Relaxed structures from a DFT study of these cases:
- isopropoxodimethylaluminium adsorbed on a full inhibitor layer of aniline (bound by aniline + OH* → C6H6N* + H2O; 4.5 per nm²) on amorphous Al2O3 with 7.2 OH per nm²
- the reaction O-H* + AlMe2(OiPr) → O-AlMe(OiPr)* + CH4 (AlMe2(OiPr) = isopropoxodimethylaluminium) at a full inhibitor layer of aniline (bound by aniline + OH* → C6H6N* + H2O; 4.5 per nm²) on amorphous Al2O3 with 7.2 OH per nm²
- the reaction [C6H6N]* + AlMe2(OiPr) → Me* + [C6H6N]AlMe(OiPr) (AlMe2(OiPr) = isopropoxodimethylaluminium) at a full inhibitor layer of aniline (bound by aniline + OH* → C6H6N* + H2O; 4.5 per nm²) on amorphous Al2O3 with 7.2 OH per nm²
- the reaction O-H* + AlMe2(OiPr) → O-AlMe2* + iPrOH (AlMe2(OiPr) = isopropoxodimethylaluminium) at a full inhibitor layer of aniline (bound by aniline + OH* → C6H6N* + H2O; 4.5 per nm²) on amorphous Al2O3 with 7.2 OH per nm²
- isopropoxodimethylaluminium adsorbed on a full inhibitor layer of aniline (bound by aniline + OH* → C6H6N* + H2O; 4.5 per nm²), less one molecule per cell, on amorphous Al2O3 with 7.2 OH per nm²
- the reaction O-H* + AlMe2(OiPr) → O-AlMe(OiPr)* + CH4 (AlMe2(OiPr) = isopropoxodimethylaluminium) at a full inhibitor layer of aniline (bound by aniline + OH* → C6H6N* + H2O; 4.5 per nm²), less one molecule per cell, on amorphous Al2O3 with 7.2 OH per nm²
- the reaction O-H* + AlMe2(OiPr) → O-AlMe2* + iPrOH (AlMe2(OiPr) = isopropoxodimethylaluminium) at a full inhibitor layer of aniline (bound by aniline + OH* → C6H6N* + H2O; 4.5 per nm²), less one molecule per cell, on amorphous Al2O3 with 7.2 OH per nm²
- the reaction [C6H5N]H* + AlMe2(OiPr) → [C6H5N]AlMe(OiPr)* + CH4 (AlMe2(OiPr) = isopropoxodimethylaluminium) at a full inhibitor layer of aniline (bound by aniline + OH* → C6H6N* + H2O; 4.5 per nm²), less one molecule per cell, on amorphous Al2O3 with 7.2 OH per nm²

They can include metastable forms and reference structures, such as a clean host or a free molecule. Learned potentials proposed many of the starting structures, and made any amorphous part.

A slab (Al37C29H47N4O58), relaxed in r2SCAN+rVV10 with the first 52 atoms held:
175
Lattice="10.3634 0 0 -0.0736 10.699 0 0 0 32.5" pbc="T T F"
H 0.559 4.656 6
H 9.607 0.713 6.199
H 5.632 10.403 6.731
O 0.467 5.129 6.829
O 9.748 10.666 6.761
H 9.216 6.821 7.071
O 5.081 10.394 7.52
H 5.85 3.325 7.611
H 1.074 0.032 7.696
O 8.667 6.339 7.703
O 9.895 2.857 7.856
O 7.309 9.059 7.923
O 7.394 1.112 8.008
O 5.21 2.731 8.013
O 2.407 3.369 8.13
Al 9.449 4.684 8.081
Al 1.776 5.05 8.104
O 2.843 6.349 8.106
Al 8.641 10.293 8.097
O 1.708 0.529 8.281
Al 1.059 2.227 8.485
Al 5.694 1.061 8.626
O 7.882 4.029 8.639
O 9.609 8.793 8.656
Al 8.473 2.212 8.85
Al 5.698 9.097 8.78
Al 8.071 7.672 8.858
O 3.776 9.044 9.201
Al 3.864 3.176 9.336
O 0.419 4.942 9.326
O 9.387 0.712 9.424
Al 3.141 7.388 9.432
O 4.031 1.361 9.509
O 6.329 7.542 9.528
Al 2.936 10.63 9.5
O 5.972 10.427 9.972
Al 6.879 4.149 10.114
O 0.801 2.328 10.245
O 5.134 4.168 10.174
Al 10.305 8.272 10.16
O 1.593 7.613 10.329
O 9.011 7.104 10.36
O 7.605 2.534 10.503
O 2.728 4.054 10.619
Al 0.226 0.58 10.739
O 4.096 6.629 10.674
Al 0.954 4.024 10.781
O 1.936 10.629 10.955
O 7.274 5.504 11.122
Al 5.875 6.843 11.183
O 9.971 9.604 11.252
Al 4.009 4.947 11.604
Al 5.87 10.112 11.638
Al 8.893 5.92 11.707
O 10.06 4.533 11.951
Al 8.006 1.805 12.09
Al 1.999 7.283 12.078
O 9.727 1.306 12.222
O 6.359 8.452 12.212
O 4.375 10.557 12.495
O 6.866 0.543 12.587
O 2.49 5.662 12.562
O 5.244 5.96 12.619
O 0.285 7.435 12.652
Al 2.537 10.401 12.691
O 4.494 3.581 12.775
Al 10.097 9.138 12.895
O 2.735 8.547 13.068
O 7.615 3.114 13.17
O 2.305 1.424 13.324
O 8.618 5.905 13.51
O 0.87 10.235 13.559
Al 0.344 1.214 13.761
Al 3.515 2.543 13.787
Al 6.012 3.379 13.75
Al 9.689 4.314 13.831
Al 7.087 8.522 13.894
O 8.83 8.594 13.934
Al 5.386 0.226 14.021
Al 2.261 5.416 14.297
Al 5.163 6.16 14.322
O 0.239 2.875 14.417
Al 9.965 7.025 14.407
O 5.091 1.917 14.481
O 0.555 5.496 14.501
H 1.63 3.363 14.798
O 2.599 3.733 14.759
O 6.511 7.156 14.823
O 6.645 10.003 14.822
O 6.045 4.72 14.917
O 3.518 6.571 14.862
Al 2.878 8.331 14.947
O 3.967 9.927 14.9
O 9.358 0.878 15
Al 7.668 5.629 15.147
O 1.032 7.98 15.18
O 8.652 4.138 15.359
Al 7.999 10.685 15.804
H 6.661 1.982 15.933
Al 9.259 2.528 15.874
O 8.909 6.769 15.896
H 4.05 9.933 15.876
H 1.777 1.862 16.089
H 0.997 7.859 16.142
H 8.65 7.623 16.309
N 7.397 1.629 16.542
N 3.014 8.584 16.841
H 3.852 0.894 16.922
H 4.925 6.694 17.01
N 8.689 9.44 16.962
H 9.701 9.53 17.01
C 1.822 1.522 17.114
H 0.428 4.935 17.052
H 5.153 2.882 17.246
H 2.457 9.374 17.162
H 2.059 5.626 17.295
N 10 2.527 17.547
H 7.18 4.754 17.549
C 2.999 0.963 17.589
H 6.116 9.216 17.632
C 1.07 5.488 17.73
C 6.93 1.843 17.863
H 0.627 6.46 17.948
C 4.319 6.809 17.9
C 3.332 7.803 17.943
C 0.728 1.788 17.965
H 8.554 5.807 17.978
C 5.731 2.52 18.091
C 8.186 9.066 18.219
C 7.926 4.983 18.32
C 6.808 9.005 18.446
H 1.197 4.943 18.667
H 8.56 0.809 18.831
Al 9.079 3.487 18.815
C 3.125 0.558 18.911
H 5.335 5.248 18.923
C 7.684 1.426 18.976
C 4.564 6 18.997
H 10.124 8.802 19.111
H 7.38 5.355 19.19
C 2.662 7.986 19.168
H 1.918 8.771 19.239
H 4.049 0.127 19.274
C 0.857 1.305 19.29
C 9.052 8.755 19.274
C 5.268 2.731 19.382
H 4.316 3.227 19.523
C 2.025 0.715 19.746
C 6.315 8.683 19.702
H 5.244 8.645 19.857
H 0.05 1.456 19.995
C 3.867 6.165 20.187
C 7.214 1.659 20.272
C 2.924 7.185 20.267
O 9.769 3.629 20.378
C 6.013 2.317 20.481
C 8.552 8.419 20.524
H 9.769 5.686 20.594
C 7.18 8.388 20.75
H 2.077 0.386 20.778
H 4.074 5.53 21.041
H 7.808 1.313 21.11
C 9.774 4.772 21.212
H 2.374 7.351 21.187
H 9.243 8.184 21.326
H 1.558 4.718 21.374
H 5.651 2.494 21.486
H 7.627 4.809 21.496
H 6.787 8.127 21.724
C 0.689 4.752 22.033
C 8.537 4.789 22.098
H 0.704 3.862 22.668
H 8.518 3.89 22.721
H 0.765 5.636 22.67
H 8.535 5.665 22.752

A slab (Al37C28H43N4O58), relaxed in r2SCAN+rVV10 with the first 52 atoms held:
170
Lattice="10.3634 0 0 -0.0736 10.699 0 0 0 32.5" pbc="T T F"
H 0.559 4.656 6
H 9.607 0.713 6.199
H 5.632 10.403 6.731
O 0.467 5.129 6.829
O 9.748 10.666 6.761
H 9.216 6.821 7.071
O 5.081 10.394 7.52
H 5.85 3.325 7.611
H 1.074 0.032 7.696
O 8.667 6.339 7.703
O 9.895 2.857 7.856
O 7.309 9.059 7.923
O 7.394 1.112 8.008
O 5.21 2.731 8.013
O 2.407 3.369 8.13
Al 9.449 4.684 8.081
Al 1.776 5.05 8.104
O 2.843 6.349 8.106
Al 8.641 10.293 8.097
O 1.708 0.529 8.281
Al 1.059 2.227 8.485
Al 5.694 1.061 8.626
O 7.882 4.029 8.639
O 9.609 8.793 8.656
Al 8.473 2.212 8.85
Al 5.698 9.097 8.78
Al 8.071 7.672 8.858
O 3.776 9.044 9.201
Al 3.864 3.176 9.336
O 0.419 4.942 9.326
O 9.387 0.712 9.424
Al 3.141 7.388 9.432
O 4.031 1.361 9.509
O 6.329 7.542 9.528
Al 2.936 10.63 9.5
O 5.972 10.427 9.972
Al 6.879 4.149 10.114
O 0.801 2.328 10.245
O 5.134 4.168 10.174
Al 10.305 8.272 10.16
O 1.593 7.613 10.329
O 9.011 7.104 10.36
O 7.605 2.534 10.503
O 2.728 4.054 10.619
Al 0.226 0.58 10.739
O 4.096 6.629 10.674
Al 0.954 4.024 10.781
O 1.936 10.629 10.955
O 7.274 5.504 11.122
Al 5.875 6.843 11.183
O 9.971 9.604 11.252
Al 4.009 4.947 11.604
Al 5.862 10.111 11.639
Al 8.894 5.92 11.711
O 10.063 4.533 11.957
Al 8.005 1.805 12.09
Al 2.002 7.282 12.078
O 9.726 1.303 12.236
O 6.358 8.454 12.213
O 4.372 10.562 12.507
O 6.863 0.542 12.585
O 2.479 5.653 12.551
O 5.253 5.951 12.607
O 0.292 7.433 12.657
Al 2.531 10.405 12.683
O 4.487 3.579 12.776
Al 10.104 9.134 12.896
O 2.735 8.559 13.06
O 7.605 3.109 13.166
O 2.308 1.419 13.342
O 8.629 5.915 13.515
O 0.87 10.238 13.557
Al 6.009 3.383 13.748
Al 0.347 1.215 13.781
Al 3.519 2.54 13.795
Al 9.702 4.325 13.841
Al 7.1 8.526 13.891
O 8.841 8.597 13.945
Al 5.407 0.23 14.02
Al 2.271 5.406 14.293
Al 5.176 6.166 14.307
O 0.241 2.881 14.43
Al 9.977 7.029 14.422
O 5.094 1.918 14.484
O 0.567 5.498 14.525
H 1.633 3.359 14.81
O 2.604 3.725 14.772
O 3.529 6.572 14.792
O 6.522 7.159 14.817
O 6.673 10.011 14.815
O 6.044 4.726 14.908
Al 2.893 8.323 14.928
O 4.039 9.88 14.933
O 9.404 0.884 15.069
Al 7.669 5.637 15.156
O 1.039 7.99 15.184
O 8.643 4.144 15.343
Al 8.012 10.689 15.815
H 6.66 2.003 15.935
Al 9.26 2.563 15.903
O 8.923 6.76 15.916
H 4.275 9.789 15.874
H 0.959 7.872 16.145
H 1.706 1.899 16.224
H 8.67 7.609 16.339
N 7.398 1.637 16.534
N 3.147 8.406 16.815
H 3.58 0.585 17.042
N 8.592 9.445 17.038
H 4.283 5.995 17.109
H 6.003 8.805 17.112
C 1.677 1.518 17.236
H 2.734 9.261 17.186
H 5.034 2.636 17.302
H 6.977 4.61 17.304
H 9.571 9.583 17.277
N 9.944 2.707 17.607
C 3.337 6.105 17.624
C 2.688 7.352 17.608
C 2.739 0.764 17.703
C 6.899 1.725 17.861
H 8.005 5.894 18.021
C 0.604 1.899 18.072
C 5.636 2.26 18.126
C 6.514 8.697 18.063
C 7.529 4.926 18.197
C 7.882 8.978 18.158
H 3.304 4.075 18.28
C 2.802 5.034 18.321
C 1.528 7.485 18.392
H 1.049 8.46 18.442
H 8.632 0.813 18.755
Al 8.867 3.619 18.779
C 7.68 1.288 18.941
C 2.773 0.29 19.011
H 6.773 5.087 18.972
C 1.64 5.173 19.073
C 1.018 6.416 19.12
H 4.748 8.041 19.064
C 5.805 8.254 19.171
C 0.667 1.419 19.402
C 5.151 2.31 19.424
C 8.517 8.782 19.392
H 3.537 10.402 19.366
H 9.57 9.025 19.493
H 4.164 2.713 19.612
H 1.237 4.335 19.627
H 0.124 6.56 19.716
C 1.718 0.629 19.85
H 10.26 1.708 20.107
C 7.173 1.325 20.24
O 9.35 3.786 20.417
C 6.44 8.064 20.393
C 5.911 1.836 20.488
C 7.801 8.329 20.492
H 8.787 5.74 20.791
H 1.716 0.288 20.88
H 7.787 0.952 21.05
C 8.975 4.801 21.336
H 5.883 7.711 21.252
H 6.866 4.309 21.359
H 8.315 8.194 21.438
H 5.52 1.874 21.497
H 0.669 5.301 21.787
C 7.692 4.428 22.062
C 10.119 5.02 22.311
H 7.827 3.484 22.596
H 7.421 5.201 22.785
H 10.312 4.097 22.863
H 9.874 5.807 23.029
